Relaxed structures: amorphous Fe62Co24P14

A learned potential made each cell by melting and quenching, and DFT then relaxed it at 0 K.

A cell of the glass, with its volume free (24 Co, 62 Fe and 14 P atoms), relaxed in r2SCAN:
100
Lattice="10.5453 0 0 0 10.5453 0 0 0 10.5453" pbc="T T T"
Fe 3.526 6.117 0.019
Fe 7.793 0.707 0.103
Co 10.018 4.883 0.083
Fe 5.257 0.446 0.261
P 10.375 7.101 0.455
Co 2.985 10.383 0.529
Fe 8.881 8.981 0.599
Fe 3.583 2.137 0.732
Co 1.876 4.171 0.747
Fe 0.77 9.623 0.765
Co 10.046 1.09 0.887
Fe 4.479 8.565 1.046
Fe 4.587 4.23 1.07
Fe 1.941 7.274 1.382
P 6.778 8.008 1.481
P 10.418 3.207 1.621
Fe 8.397 6.359 1.587
Co 6.949 4.433 1.732
Fe 8.227 2.329 1.854
Fe 5.733 2.145 2.119
Fe 6.719 10.219 2.077
Fe 0.306 5.596 2.243
Fe 5.288 6.295 2.173
Fe 1.476 1.336 2.294
Co 10.381 8.044 2.501
Co 2.972 5.367 2.574
Fe 4.099 0.355 2.663
Fe 9.275 10.445 2.691
P 3.353 2.922 2.863
Fe 2.002 9.423 3.013
Fe 9.058 4.381 3.15
P 3.468 7.638 3.063
Fe 8.155 8.355 3.253
Fe 1.222 3.686 3.376
Co 5.04 4.356 3.534
Co 5.662 8.217 3.553
P 7.431 1.127 3.696
Fe 7.069 3.338 3.926
Co 7.007 5.888 3.965
Fe 1.409 6.734 4.013
P 0.476 0.282 4.154
Co 9.397 6.508 4.244
Fe 9.54 2.225 4.33
Fe 4.751 2.058 4.557
Co 6.079 10.256 4.633
Co 4.118 6.396 4.751
P 3.876 10.264 4.844
Co 2.988 4.173 4.903
Fe 10.352 8.638 4.868
Co 8.663 10.428 5.148
Fe 1.417 2.233 5.35
Fe 0.135 4.737 5.274
Fe 2.477 8.449 5.344
Co 7.456 8.276 5.406
Co 8.192 4.372 5.718
Fe 5.646 4.006 5.901
Fe 7.138 1.838 5.97
P 2.324 6.032 6.014
Fe 6.035 6.47 6.07
Fe 4.852 8.623 6.311
Fe 0.06 0.489 6.403
Fe 8.581 6.558 6.507
Fe 4.925 0.848 6.716
Fe 3.398 2.741 6.736
Fe 9.817 2.866 6.678
Co 2.751 0.009 6.779
Fe 0.374 6.868 6.819
Fe 6.886 10 6.911
P 0.966 9.105 7.043
Co 1.524 4.308 7.193
Co 9.235 8.911 7.169
Fe 4.053 5.358 7.295
Fe 8.654 0.973 7.71
Fe 2.739 7.668 7.715
Fe 1.381 1.848 7.894
Fe 7.673 3.257 7.917
Fe 6.874 7.885 7.923
Fe 9.606 4.936 7.988
Fe 5.305 3.065 8.142
Co 6.836 5.437 8.073
Fe 6.399 0.992 8.659
Fe 4.488 9.567 8.718
Co 4.84 7.202 8.758
Fe 3.748 1.362 8.945
Fe 1.958 10.158 8.918
P 8.168 9.574 8.959
Fe 0.349 8.255 9.103
P 0.719 3.702 9.212
Fe 3.027 3.716 9.191
Fe 8.81 6.944 9.229
Fe 10.178 0.099 9.269
Fe 1.346 6.019 9.257
P 5.017 4.916 9.369
Fe 9.256 2.558 9.619
Co 2.759 8.24 9.942
P 7.992 4.707 9.953
Co 6.408 8.988 10.087
Fe 1.443 1.683 10.292
Fe 6.491 2.877 10.367
Fe 6.363 6.385 10.506

A cell of the glass, with its volume free (24 Co, 62 Fe and 14 P atoms), relaxed in r2SCAN:
100
Lattice="10.5207 0 0 0 10.5207 0 0 0 10.5207" pbc="T T T"
P 1.712 8.978 0.18
Fe 7.072 8.751 0.426
Fe 0.404 0.474 0.485
Co 6.936 0.902 0.479
Fe 3.173 4.425 0.552
Fe 6.21 4.93 0.564
Co 7.998 6.562 0.605
Fe 10.022 8.233 0.554
Co 5.052 2.71 0.663
Fe 0.484 3.268 0.695
Fe 8.719 4.284 0.723
Fe 4.018 8.491 0.767
Co 2.365 1.941 0.894
Fe 4.675 0.364 1.125
P 1.109 5.46 1.406
P 8.646 10.188 1.363
Fe 5.822 7.119 1.823
Fe 7.22 2.903 1.863
Co 9.417 1.853 1.993
Fe 2.415 10.257 1.961
Fe 3.347 6.261 2.218
Co 9.678 6.309 2.226
Fe 1.449 7.95 2.262
P 3.747 2.166 2.459
Fe 6.24 9.577 2.515
Fe 2.194 3.833 2.595
Fe 4.975 4.201 2.646
Fe 8.259 8.154 2.658
Co 10.427 9.891 2.657
Co 10.018 3.912 2.934
Fe 7.459 5.379 2.987
Fe 1.033 1.614 3.098
Fe 4.056 8.571 3.349
Fe 7.926 0.73 3.373
Fe 5.799 1.889 3.524
Co 1.074 5.819 3.59
P 5.154 6.161 3.795
Co 3.732 0.446 3.865
Fe 7.57 3.335 4.449
Co 3.215 5.128 4.404
P 2.332 7.395 4.42
Fe 10.481 7.905 4.366
Fe 1.77 9.687 4.361
Fe 3.52 2.737 4.636
P 5.921 10.347 4.628
P 8.352 6.95 4.74
Fe 9.914 0.206 4.758
Fe 1.352 3.723 4.82
Fe 9.772 2.507 4.933
Fe 8.059 9.226 4.928
Fe 9.763 5.079 5.046
Fe 6.023 7.92 4.964
Fe 5.472 4.207 5.137
Fe 1.605 1.381 5.559
Co 3.942 9.423 5.692
Fe 7.725 1.25 5.814
Co 4.033 6.796 5.788
Fe 4.981 1.509 6.067
Fe 7.639 5.195 6.106
Fe 1.457 5.799 6.284
P 0.345 9.577 6.336
Fe 9.85 7.514 6.636
Fe 3.552 4.381 6.726
Fe 2.102 8.121 6.676
Fe 6.233 9.988 6.844
Co 0.634 3.391 6.948
Fe 7.381 7.485 6.981
Fe 8.606 3.198 7.191
Fe 8.758 9.718 7.212
Fe 6.201 3.302 7.326
Fe 5.622 5.763 7.267
Fe 10.071 1.203 7.371
Fe 2.977 2.189 7.417
Co 1.997 10.51 7.385
Fe 9.84 5.415 7.639
Fe 4.879 8.153 7.567
P 4.092 10.466 7.741
Co 3.35 6.339 8.212
Fe 7.41 1.06 8.323
Co 0.936 7.011 8.509
P 7.132 8.997 8.668
Fe 1.834 4.544 8.775
Fe 0.432 9.369 8.763
Fe 7.638 5.211 8.873
Co 2.93 8.585 8.894
Fe 5.133 1.614 8.974
P 10.075 3.633 9.038
Fe 8.867 7.519 8.998
Co 1.104 1.871 9.116
Fe 4.777 4.332 9.072
Co 6.042 7.016 9.405
P 3.202 2.691 9.609
Fe 5.245 9.748 9.552
Co 8.871 10.086 9.643
Co 6.985 3.081 9.711
Co 2.895 0.267 9.803
Fe 9.042 1.906 10.057
Fe 10.246 5.744 10.109
P 4.267 6.291 10.451
Co 2.14 6.77 10.518

A cell of the glass, with its volume free (24 Co, 62 Fe and 14 P atoms), relaxed in r2SCAN:
100
Lattice="10.5268 0 0 0 10.5268 0 0 0 10.5268" pbc="T T T"
Fe 6.077 3.21 0.145
Fe 3.474 7.258 0.055
Fe 6.038 6.081 0.422
Fe 4.197 9.85 0.436
Fe 8.051 1.345 0.506
Fe 3.91 1.986 0.484
Fe 1.652 3.863 0.502
Co 0.289 7.817 0.498
P 10.154 2.552 0.802
Fe 3.942 4.743 0.806
Co 6.934 9.375 0.84
Co 2.204 0.459 0.983
P 5.231 8.013 1.288
Fe 8.285 4.038 1.371
Fe 10.476 10.477 1.467
Fe 1.609 6.227 1.569
Fe 5.769 0.806 1.826
Fe 2.413 8.749 1.854
Fe 9.549 6.483 1.996
Co 8.902 8.764 2.08
Co 1.576 2.21 2.243
Co 10.512 4.279 2.237
Co 7.064 7.194 2.282
Fe 6.16 4.758 2.481
Co 4.248 6.489 2.512
Fe 4.59 2.938 2.63
P 7.937 0.312 2.667
Co 7.139 2.519 2.771
Fe 3.576 0.556 2.85
Fe 9.643 1.823 2.897
Fe 2.5 4.381 2.856
Fe 4.79 9.001 3.181
Fe 0.499 8.168 3.265
P 8.132 5.419 3.524
Fe 1.184 0.215 3.567
P 2.377 6.65 3.745
P 0.768 3.304 4.134
Fe 7.004 9.263 4.067
Fe 0.156 5.73 4.224
Co 8.852 7.497 4.209
Fe 9.451 9.988 4.224
Fe 5.49 1.271 4.325
Fe 4.48 4.846 4.258
Co 9.113 3.659 4.373
Fe 6.333 6.728 4.426
Fe 2.606 8.98 4.401
Fe 2.903 2.323 4.541
Fe 8.083 1.395 4.886
Fe 6.671 3.846 4.863
Fe 4.089 7.194 5.202
Fe 2.381 4.671 5.265
P 4.835 9.483 5.385
Co 0.123 1.717 5.574
P 1.979 0.43 5.704
Co 0.424 9.117 5.821
Fe 8.091 5.582 5.934
Fe 1.83 7.008 6.019
Fe 4.146 1.014 6.327
Fe 0.257 4.347 6.342
Co 8.335 8.546 6.257
Fe 6.768 10.446 6.277
P 6.311 2.168 6.408
Fe 4.394 3.494 6.449
Fe 10.009 6.961 6.371
Fe 5.453 5.654 6.513
Co 6.109 8.04 6.539
Fe 8.634 3.039 6.641
Co 3 9.278 6.763
Co 9.149 0.097 6.869
Fe 2.147 2.431 7.223
Fe 2.754 5.169 7.496
Co 0.969 0.027 7.683
P 10.293 1.987 7.811
Fe 6.779 3.999 7.83
Co 4.122 7.168 7.785
Fe 5.174 9.959 7.982
Fe 9.037 5.221 8.1
P 0.56 5.995 8.118
Fe 7.136 6.735 8.199
Fe 7.483 1.367 8.327
Co 1.601 7.855 8.271
Fe 9.831 8.441 8.376
Fe 5.09 2.219 8.463
Fe 7.564 9.361 8.595
Co 0.737 3.855 8.665
Fe 3.197 0.716 8.922
Fe 4.877 5.214 8.982
P 3.379 8.937 8.981
Fe 3.212 3.421 9.198
Co 9.657 0.456 9.352
Fe 8.871 3.04 9.433
Fe 5.636 8.145 9.522
Co 2.09 5.74 9.744
Fe 1.192 1.746 9.811
P 7.566 4.922 9.798
Co 5.935 0.566 9.937
Fe 1.338 9.59 9.923
Fe 10.116 5.264 10.407
Fe 8.284 7.081 10.397
P 9.094 9.242 10.453

A cell of the glass, with its volume free (24 Co, 62 Fe and 14 P atoms), relaxed in r2SCAN:
100
Lattice="10.5448 0 0 0 10.5448 0 0 0 10.5448" pbc="T T T"
Fe 1.779 3.948 0.06
Fe 5.117 6.658 0.132
Fe 4.426 9.462 0.129
Fe 9.757 3.026 0.185
Co 8.096 9.494 0.195
Co 2.485 8.124 0.365
P 9.994 0.463 0.455
Fe 10.321 8.353 0.636
Fe 7.869 7.076 0.79
Co 1.588 10.219 0.753
Fe 1.29 6.306 1.079
Fe 5.11 2.368 1.234
P 3.564 0.609 1.529
Fe 6.161 5.003 1.508
Co 7.999 1.041 1.566
Co 0.798 1.886 1.635
Fe 3.61 4.816 1.582
Fe 8.582 4.753 1.72
Co 5.879 8.122 1.709
Fe 0.631 4.294 2.038
Fe 5.965 10.468 2.098
P 7.154 3.002 2.212
Fe 9.832 6.718 2.438
Co 10.174 10.191 2.449
Co 2.77 2.773 2.512
Fe 3.707 8.941 2.467
Co 8.092 8.896 2.454
Co 1.199 8.354 2.732
P 2.626 6.687 2.798
Fe 9.429 2.444 2.977
Co 1.962 0.309 3.119
Fe 4.863 6.508 3.155
Fe 7.379 6.864 3.31
Fe 5.087 3.687 3.412
Fe 4.317 1.186 3.612
P 9.841 4.814 3.762
Fe 6.605 1.564 3.882
Co 8.273 0.065 3.954
Co 2.771 4.842 3.97
Fe 7.872 3.945 4.128
Fe 1.041 3.146 4.22
Fe 9.656 8.482 4.21
Fe 5.807 9.184 4.165
Fe 10.504 0.845 4.476
P 6.257 5.208 4.57
Fe 0.825 6.467 4.632
P 3.503 9.897 4.627
Fe 3.285 7.637 4.707
Fe 1.283 9.223 4.978
P 3.675 2.97 5.073
Fe 2.257 1.171 5.347
Fe 8.676 6.324 5.337
Fe 5.933 7.021 5.624
Co 7.703 8.55 5.569
Co 8.52 2.205 5.746
Co 4.383 5.045 5.745
Fe 6.11 2.921 5.793
Fe 7.008 0.267 6.046
Fe 4.748 0.857 6.019
Fe 9.904 4.236 5.961
Fe 9.402 10.114 6.073
Co 2.063 3.789 6.354
Co 7.284 4.853 6.645
Fe 0.329 2.167 6.699
P 3.904 7.016 6.735
Co 3.258 9.562 6.773
P 0.899 5.742 6.855
Fe 1.786 7.802 6.953
Fe 9.916 7.943 6.957
Fe 5.572 8.781 7.046
Fe 0.896 10.346 7.124
Fe 4.391 3.145 7.439
Fe 7.464 7.197 7.545
Fe 2.763 1.271 7.634
P 9.199 1.023 7.677
Fe 9.338 5.722 7.886
Fe 6.656 1.609 7.998
Fe 2.845 5.436 8.033
Fe 8.742 3.286 8.24
Fe 5.392 5.983 8.157
Fe 7.782 9.675 8.196
P 6.371 3.828 8.374
Fe 4.785 10.516 8.446
Fe 0.459 4.118 8.477
P 2.553 3.215 8.656
Co 3.811 7.857 8.784
Fe 0.942 6.988 9.085
Fe 2.289 9.701 9.069
Co 10.263 9.738 9.095
Fe 0.734 1.575 9.262
Co 8.943 7.665 9.29
Co 6.33 8.287 9.476
Co 8.458 1.156 9.643
Fe 7.375 5.487 9.605
Fe 4.633 4.059 9.931
Fe 3.425 1.495 9.982
P 3.019 6.043 10.126
Fe 6.24 0.515 10.27
Fe 7.108 3.074 10.442
Fe 9.88 5.582 10.433
